Relaxed structures from a DFT study of an O vacancy near the interface of amorphous SiO2 on amorphous InGaZnO4

They can include metastable forms and reference structures, such as a clean host or a free molecule. Learned potentials proposed many of the starting structures, and made any amorphous part.

A reaction's end (Ga20HIn20O149Si35Zn20, charge +1), relaxed in HSE06:
245
Lattice="11 0 0 0 11 0 0 0 26.3236" pbc="T T T"
O 4.728 10.336 0.036
Si 9.298 10.103 0.073
O 7.606 9.998 0.166
O 9.752 0.57 0.391
O 6.701 1.929 0.427
Zn 0.444 5.834 0.546
O 1.546 7.522 0.518
Zn 8.832 2.163 0.566
O 4.627 3.797 0.576
Ga 6.253 0.186 0.699
O 2.147 2.528 0.71
O 2.099 10.462 0.816
In 5.384 5.834 0.914
O 9.542 6.072 0.988
O 6.657 7.474 1.103
O 9.988 9.076 1.152
In 8.624 7.618 1.869
Ga 0.903 8.773 1.889
Zn 3.001 3.901 1.954
O 9.062 3.28 2.12
In 1.891 1.045 2.175
O 1.067 4.785 2.169
O 6.013 10.837 2.465
O 4.301 5.47 2.676
Zn 4.572 9.45 2.673
Ga 10.687 3.672 2.819
O 2.675 8.514 2.835
O 10.947 7.553 3.097
O 0.701 10.296 3.144
O 5.966 2.912 3.179
O 0.454 2.077 3.3
O 3.134 2.544 3.401
Zn 7.832 2.602 3.396
O 3.481 10.979 3.356
O 8.139 8.596 3.625
Zn 3.644 7.05 3.732
Ga 5.543 4.581 3.793
Zn 0.808 5.968 3.842
Zn 7.429 10.374 3.771
O 6.995 5.705 3.901
In 5.005 1.273 4.003
O 8.528 0.946 4.144
Ga 2.216 9.89 4.147
O 5.097 8.306 4.232
O 10.308 4.638 4.418
In 10.599 0.669 4.586
Zn 6.824 7.496 4.79
In 9.933 8.244 4.773
O 2.383 6.233 4.958
Ga 2.473 2.216 5.109
O 6.222 10.988 5.234
In 8.387 5.028 5.349
O 1.652 0.575 5.419
O 4.753 4.647 5.45
O 7.295 3.264 5.556
O 2.561 9.095 5.724
O 10.081 10.009 5.723
O 4.134 1.837 5.897
O 8.598 7.019 5.853
Zn 5.075 9.459 5.892
O 1.753 3.646 6.013
In 7.922 1.307 6.244
O 10.099 1.935 6.224
Zn 10.823 3.738 6.186
Ga 3.079 4.948 6.24
O 0.19 7.197 6.157
Ga 1.94 7.562 6.5
Ga 5.621 3.6 6.757
O 6.199 8.05 6.845
O 9.463 4.852 7.268
In 2.024 10.563 7.283
O 3.135 6.441 7.408
O 6.129 1.92 7.499
Ga 9.973 6.719 7.483
O 4.232 10.215 7.511
Zn 9.884 10.008 7.639
Ga 4.513 1.044 7.659
O 3.874 3.937 7.747
O 6.543 4.974 7.691
Zn 5.273 6.572 7.839
O 7.879 10.708 7.753
Ga 7.44 8.853 7.934
Zn 10.487 1.794 8.229
O 1.694 8.668 8.242
O 8.577 2.264 8.319
O 9.178 8.248 8.254
O 0.298 0.037 8.401
O 2.793 1.305 8.415
Ga 7.955 4.037 8.548
Ga 2.544 3.111 8.675
O 0.699 3.326 8.817
O 0.348 6.237 8.776
Ga 7.054 1.214 9.114
In 2.27 6.99 9.417
O 4.48 7.582 9.374
O 5.179 0.673 9.578
Ga 10.784 4.735 9.636
In 4.783 9.621 9.613
O 6.82 8.904 9.676
O 6.797 3.104 9.849
O 8.933 4.898 9.893
Zn 0.968 9.599 9.957
O 3.353 3.124 10.437
O 7.775 0.519 10.684
Zn 5.223 3.794 10.719
O 2.962 10.074 10.711
O 3.311 5.813 10.817
In 3.182 1.089 10.916
In 8.413 9.485 10.875
O 10.362 10.199 10.853
O 6.159 5.609 11.06
Ga 4.829 6.833 11.065
O 1.393 8.004 11.151
O 9.869 2.355 11.376
O 0.453 4.946 11.353
Ga 7.99 5.645 11.356
In 7.845 2.415 11.554
Zn 2.32 4.363 11.601
O 8.931 7.165 11.735
Ga 10.669 0.764 11.799
O 1.355 1.469 11.941
O 4.772 8.385 12.076
O 5.872 2.561 12.334
In 0.173 6.872 12.405
Zn 10.314 3.841 12.594
O 8.112 4.274 12.613
In 2.718 8.831 12.749
O 7.615 9.411 12.791
O 3.688 1.26 12.993
O 9.978 0.021 13.416
H 4.375 5.771 13.43
O 5.981 0.109 13.47
Si 5.204 1.539 13.468
O 2.462 4.16 13.521
O 2.123 6.847 13.517
Ga 5.79 9.171 13.484
Zn 8.53 7.865 13.591
Zn 7.962 0.099 13.731
O 10.311 5.495 13.736
O 10.401 8.361 13.711
O 1.401 10.081 13.76
In 1.936 2.054 13.934
O 10.891 2.689 14.112
Si 3.039 5.607 14.061
O 8.273 1.982 14.167
Si 10.87 9.841 14.159
In 6.878 3.675 14.329
O 6.714 7.867 14.527
O 4.134 9.236 14.474
O 5.38 2.373 14.808
Si 9.598 2.456 15.025
O 6.278 5.337 15.203
Si 9.789 5.407 15.241
O 9.044 3.952 15.492
O 8.641 6.545 15.458
Si 6.989 6.686 15.606
O 3.249 5.647 15.654
O 10.379 9.986 15.714
O 2.171 1.929 15.9
Si 4.133 9.668 16.055
O 0.032 5.547 16.221
O 5.449 10.593 16.238
O 9.881 1.508 16.279
O 2.812 10.454 16.518
O 7.95 10.815 16.503
Si 9.562 10.967 16.697
O 4.334 8.405 17.023
Si 2.503 0.949 17.103
O 4.421 3.742 17.089
Si 3.523 5.069 17.136
O 6.636 7.127 17.104
Si 6.536 0.194 17.252
O 6.329 1.793 17.428
Si 0.554 5.434 17.733
O 2.049 4.821 17.781
Si 5.257 7.422 17.902
O 3.8 1.392 17.985
Si 4.959 2.509 17.968
O 4.357 6.099 18.07
O 1.286 0.899 18.162
O 9.978 10.694 18.216
O 0.548 6.95 18.3
O 10.518 4.509 18.554
O 6.456 10.52 18.716
Si 10.98 0.669 19.053
O 10.116 2.011 19.3
O 5.756 8.064 19.306
O 5.318 3.053 19.45
O 2.574 8.094 19.595
Si 1.134 7.367 19.734
Si 10.317 3.517 19.81
Si 5.854 9.59 19.886
O 4.322 9.931 20.298
O 0.376 0.016 20.46
O 3.102 3.997 20.481
O 0.154 8.391 20.505
O 1.323 6.017 20.584
O 0.633 3.507 20.729
Si 4.68 3.817 20.705
O 9.055 4.016 20.705
O 5.273 5.314 20.888
Si 3.325 8.794 20.854
Si 1.752 4.57 21.124
O 6.697 9.776 21.239
Si 0.628 9.703 21.344
O 4.057 7.626 21.711
O 2.189 9.524 21.739
O 4.93 2.973 22.053
Si 5.016 6.381 22.072
Si 8.784 3.937 22.294
O 6.472 6.949 22.424
O 7.502 3.02 22.585
O 1.894 4.739 22.715
O 10.82 9.822 22.713
O 8.896 8.032 22.823
Si 6.74 10.354 22.767
O 6.054 0.81 22.896
Si 6.075 2.405 23.029
O 10.131 3.411 23.006
O 8.529 5.403 22.983
O 8.322 10.596 23.062
Si 7.856 6.87 23.203
O 4.358 5.565 23.335
Si 9.421 9.469 23.387
O 6.091 9.348 23.827
Si 2.909 5.074 23.906
O 5.731 2.863 24.546
Si 10.547 3.465 24.57
O 2.363 6.356 24.747
O 0.712 2.381 24.824
O 2.955 3.708 24.789
O 7.592 6.917 24.811
O 9.661 9.422 24.975
O 2.95 0.936 25.11
O 2.809 9.108 25.073
O 10.874 4.957 25.156
O 9.113 3.209 25.32
Si 2.222 2.385 25.418
In 6.201 8.454 25.616
In 8.687 5.283 25.654
Si 2.746 7.603 25.71
Si 3.131 10.499 25.884
Si 5.923 3.237 26.102
O 4.299 7.319 26.19
O 6.848 4.578 26.304

A reaction's end (Ga20HIn20O149Si35Zn20, charge +1), relaxed in HSE06:
245
Lattice="11 0 0 0 11 0 0 0 26.3236" pbc="T T T"
O 4.739 10.325 0.033
Si 9.308 10.104 0.075
O 7.618 9.986 0.177
O 9.755 0.574 0.384
O 6.702 1.913 0.413
Zn 0.448 5.824 0.54
O 1.561 7.511 0.52
Zn 8.828 2.166 0.574
O 4.635 3.788 0.56
Ga 6.263 0.173 0.705
O 2.152 2.516 0.704
O 2.111 10.451 0.813
In 5.399 5.821 0.903
O 9.546 6.066 0.976
O 6.656 7.474 1.111
O 10.007 9.08 1.153
In 8.636 7.625 1.841
Zn 3.007 3.892 1.937
Ga 0.925 8.776 1.88
In 1.898 1.039 2.179
O 9.052 3.241 2.156
O 1.058 4.766 2.165
O 6.034 10.808 2.472
O 4.314 5.448 2.663
Zn 4.598 9.425 2.696
Ga 10.68 3.653 2.831
O 2.718 8.504 2.835
O 10.975 7.555 3.095
O 0.738 10.301 3.123
O 5.98 2.872 3.169
O 0.46 2.067 3.311
O 3.505 10.973 3.349
O 3.146 2.555 3.403
Zn 7.851 2.562 3.465
O 8.157 8.589 3.611
Zn 3.666 7.02 3.716
Ga 5.545 4.54 3.78
Zn 0.804 5.95 3.823
Zn 7.42 10.351 3.812
O 7.017 5.638 3.887
In 5.034 1.239 4.001
Ga 2.236 9.884 4.139
O 8.549 0.884 4.214
O 5.129 8.257 4.268
O 10.321 4.613 4.441
In 10.628 0.664 4.615
Zn 6.843 7.436 4.738
In 9.921 8.221 4.768
O 2.396 6.216 4.937
Ga 2.538 2.252 5.12
O 6.188 10.936 5.263
O 1.72 0.611 5.391
O 4.767 4.656 5.444
In 8.376 4.994 5.389
O 7.304 3.194 5.533
O 2.573 9.076 5.717
O 10.4 9.927 5.732
O 8.534 7.015 5.828
O 4.229 1.912 5.898
Zn 5.09 9.369 5.944
O 1.825 3.624 6.132
O 0.131 7.106 6.127
Zn 10.868 3.735 6.201
In 7.933 1.291 6.32
O 10.11 1.941 6.25
Ga 3.131 4.997 6.29
Ga 1.869 7.536 6.391
Ga 5.624 3.564 6.731
O 6.19 8.034 7.03
In 1.977 10.588 7.233
O 9.488 4.846 7.28
O 2.849 6.409 7.46
Ga 9.962 6.705 7.515
O 4.227 10.219 7.513
Ga 4.53 1.046 7.64
O 6.154 1.914 7.591
O 6.688 4.89 7.597
Zn 9.987 9.939 7.63
O 8.084 10.639 7.609
O 3.946 3.985 7.795
Ga 7.487 8.928 7.951
O 1.536 8.77 8.207
O 2.785 1.317 8.286
Zn 10.437 1.783 8.25
Zn 5.854 6.536 8.251
O 9.177 8.211 8.277
O 0.306 0.09 8.43
O 8.547 2.256 8.398
Ga 2.495 3.107 8.508
Ga 8.038 4.046 8.585
O 0.668 3.328 8.772
O 0.289 6.283 8.853
In 2.16 7.149 9.318
Ga 6.949 1.465 9.356
O 4.262 7.57 9.457
O 5.095 0.755 9.628
In 4.7 9.667 9.551
Ga 10.84 4.718 9.659
O 6.763 9.159 9.666
O 6.801 3.286 9.947
O 9.026 4.863 9.946
Zn 0.933 9.726 9.974
O 6.597 6.37 10.188
O 3.214 3.104 10.326
Zn 5.097 3.673 10.633
O 2.909 10.089 10.684
O 10.295 10.316 10.823
O 7.749 0.748 10.86
In 3.161 1.097 10.921
In 8.315 9.718 10.937
Ga 5.127 7.028 10.995
Ga 8.024 5.811 11.222
O 1.475 7.982 11.165
O 0.65 4.982 11.314
O 4.198 5.403 11.334
O 9.797 2.548 11.493
Zn 2.358 4.171 11.648
Ga 10.548 0.888 11.79
O 9.077 7.205 11.754
O 1.286 1.522 11.907
In 7.769 2.682 11.917
O 5.647 2.39 12.143
O 4.841 8.435 12.12
H 4.327 5.332 12.329
In 0.184 6.867 12.37
O 7.332 4.681 12.51
Zn 10.737 3.783 12.671
In 2.768 8.821 12.792
O 7.644 9.421 12.881
O 3.624 1.069 13.005
O 9.973 0 13.381
Si 5.138 1.508 13.441
O 2.358 6.719 13.401
O 5.967 0.108 13.595
O 2.323 4.05 13.565
Zn 8.595 7.843 13.595
Ga 5.826 9.169 13.586
O 10.313 5.437 13.663
O 10.523 8.354 13.726
Zn 7.946 0.16 13.815
O 1.433 10.173 13.775
In 1.85 1.688 13.994
O 8.271 2.052 14.001
In 5.622 4.431 14.015
Si 3.069 5.42 14.101
Si 10.885 9.867 14.149
O 10.905 2.567 14.166
O 6.694 7.714 14.475
O 4.119 9.176 14.521
O 5.242 2.503 14.665
Si 9.503 2.498 14.983
Si 9.836 5.402 15.212
O 8.746 6.618 15.415
O 9.156 3.982 15.525
O 6.484 5.249 15.616
O 3.251 5.621 15.685
Si 7.098 6.689 15.69
O 10.385 10.019 15.698
O 2.178 1.839 15.939
Si 4.104 9.605 16.108
O 9.723 1.513 16.235
O 0.113 5.614 16.16
O 5.404 10.548 16.264
O 7.904 10.745 16.451
O 2.779 10.375 16.583
Si 9.512 10.975 16.666
O 4.351 3.677 17.093
O 6.758 7.329 17.129
O 4.331 8.345 17.068
Si 6.518 0.151 17.246
Si 2.494 0.882 17.165
Si 3.556 5.062 17.18
O 6.296 1.744 17.409
Si 0.565 5.478 17.697
O 2.076 4.905 17.831
Si 5.342 7.419 17.919
O 3.793 1.337 18.033
Si 4.945 2.468 17.971
O 4.509 6.044 18.047
O 1.266 0.852 18.208
O 9.919 10.719 18.192
O 0.52 6.981 18.298
O 10.532 4.53 18.5
O 6.478 10.482 18.713
Si 10.922 0.67 19.054
O 10.095 2.039 19.269
O 5.318 3.047 19.439
O 5.771 8.039 19.356
O 2.569 8.093 19.585
Si 1.124 7.375 19.73
Si 10.319 3.547 19.765
Si 5.871 9.576 19.9
O 4.335 9.925 20.29
O 0.273 0.02 20.476
O 3.108 4.006 20.473
O 0.147 8.395 20.509
O 1.319 6.027 20.581
O 0.636 3.518 20.686
Si 4.686 3.819 20.693
O 9.075 4.056 20.683
Si 3.32 8.801 20.84
O 5.275 5.319 20.88
Si 1.751 4.575 21.107
O 6.711 9.784 21.25
Si 0.61 9.712 21.342
O 4.038 7.63 21.711
O 2.184 9.564 21.698
O 4.94 2.974 22.041
Si 5.005 6.386 22.063
Si 8.796 3.95 22.27
O 6.458 6.955 22.427
O 7.516 3.025 22.549
O 1.887 4.728 22.702
O 10.836 9.799 22.734
O 8.887 8.034 22.826
Si 6.757 10.363 22.776
O 6.071 0.819 22.898
Si 6.093 2.415 23.012
O 10.136 3.417 22.994
O 8.526 5.406 22.979
O 8.34 10.602 23.07
Si 7.846 6.872 23.201
O 4.348 5.561 23.32
Si 9.427 9.464 23.395
O 6.106 9.359 23.835
Si 2.903 5.063 23.893
O 5.757 2.883 24.529
Si 10.55 3.456 24.56
O 2.361 6.345 24.743
O 0.715 2.37 24.815
O 2.955 3.698 24.779
O 7.584 6.91 24.812
O 9.663 9.409 24.982
O 2.957 0.925 25.107
O 10.879 4.947 25.149
O 2.822 9.096 25.07
O 9.119 3.199 25.317
Si 2.225 2.374 25.41
In 8.695 5.277 25.636
In 6.2 8.452 25.617
Si 2.755 7.59 25.704
Si 3.142 10.488 25.881
Si 5.936 3.228 26.092
O 4.309 7.302 26.178
O 6.867 4.564 26.314
